Relaxed structures from a DFT study of one impact of a neutral 50 eV Ar atom on a monolayer of MoS2; incident along the normal, aimed at a point 0.1 Å from the highest atom, on a line that passes 0.10 Å from S at the top and 1.73 Å from Mo 1.6 Å below the top

They can include metastable forms, forms that only their symmetry keeps from distorting, and reference structures, such as a clean host or a free molecule. Many lattices were held, and may come from another functional. Learned potentials proposed many of the starting structures, and made any amorphous part.

A slab after an impact (36 Mo and 71 S atoms), relaxed in r2SCAN:
107
Lattice="-19.0391 0 0 -9.5196 -16.4884 0 0 0 17.1" pbc="T T F"
S -26.968 -15.575 1.843
S -23.802 -15.553 1.905
S -11.095 -15.554 1.906
S -25.366 -12.844 1.905
S -9.53 -12.844 1.906
S -19.013 -1.839 1.906
S -15.884 -1.839 1.906
S -20.622 -15.568 1.97
S -17.448 -15.569 1.985
S -14.275 -15.568 1.971
S -22.201 -12.823 1.969
S -19.033 -12.824 1.991
S -15.864 -12.824 1.992
S -12.695 -12.823 1.97
S -23.788 -10.082 1.97
S -20.618 -10.079 1.991
S -17.448 -10.079 1.998
S -14.279 -10.079 1.992
S -11.108 -10.083 1.97
S -7.929 -10.077 1.951
S -22.204 -7.333 1.985
S -19.033 -7.334 1.991
S -15.863 -7.334 1.991
S -12.693 -7.334 1.985
S -9.518 -7.331 1.974
S -6.34 -7.331 1.974
S -20.615 -4.586 1.97
S -17.448 -4.59 1.969
S -14.282 -4.586 1.97
S -11.104 -4.585 1.973
S -7.929 -4.583 1.975
S -4.754 -4.585 1.974
S -12.687 -1.836 1.95
S -9.514 -1.832 1.973
S -6.344 -1.832 1.974
S -3.171 -1.836 1.951
Mo -25.435 -14.69 3.418
Mo -9.461 -14.69 3.418
Mo -17.449 -0.856 3.418
Mo -22.231 -14.659 3.51
Mo -19.042 -14.66 3.54
Mo -15.855 -14.66 3.541
Mo -12.666 -14.659 3.511
Mo -23.806 -11.931 3.51
Mo -20.627 -11.914 3.542
Mo -14.27 -11.914 3.543
Mo -11.09 -11.931 3.511
Mo -7.928 -11.948 3.468
Mo -22.212 -9.169 3.54
Mo -12.684 -9.168 3.54
Mo -9.514 -9.175 3.52
Mo -6.343 -9.175 3.519
Mo -20.619 -6.409 3.54
Mo -17.448 -6.408 3.542
Mo -14.278 -6.408 3.54
Mo -11.104 -6.415 3.534
Mo -7.929 -6.418 3.529
Mo -4.754 -6.416 3.534
Mo -12.698 -3.66 3.519
Mo -9.519 -3.665 3.529
Mo -6.339 -3.665 3.53
Mo -3.159 -3.66 3.52
Mo -19.024 -3.647 3.51
Mo -15.873 -3.646 3.51
Mo -14.308 -0.9 3.467
Mo -11.113 -0.914 3.519
Mo -7.929 -0.917 3.534
Mo -4.745 -0.914 3.52
Mo -1.55 -0.9 3.468
Mo -17.448 -11.912 3.553
Mo -19.036 -9.162 3.552
Mo -15.861 -9.162 3.553
S -23.896 -15.578 5.021
S -11.001 -15.578 5.021
S -25.434 -12.913 5.021
S -9.462 -12.913 5.02
S -18.987 -1.746 5.021
S -15.909 -1.745 5.02
S -20.652 -15.577 5.08
S -17.448 -15.578 5.094
S -14.244 -15.577 5.08
S -22.232 -12.841 5.08
S -19.043 -12.833 5.103
S -15.854 -12.833 5.103
S -12.664 -12.841 5.08
S -23.812 -10.104 5.08
S -20.631 -10.083 5.103
S -17.448 -10.079 5.111
S -14.266 -10.083 5.103
S -11.085 -10.105 5.08
S -7.929 -10.125 5.053
S -22.21 -7.33 5.094
S -19.036 -7.321 5.103
S -15.861 -7.32 5.103
S -12.686 -7.329 5.094
S -9.513 -7.343 5.082
S -6.345 -7.343 5.083
S -20.608 -4.555 5.08
S -17.448 -4.555 5.08
S -14.289 -4.555 5.08
S -11.112 -4.574 5.082
S -7.929 -4.583 5.084
S -4.746 -4.575 5.083
S -12.728 -1.812 5.053
S -9.528 -1.831 5.082
S -6.331 -1.831 5.083
S -3.13 -1.812 5.054
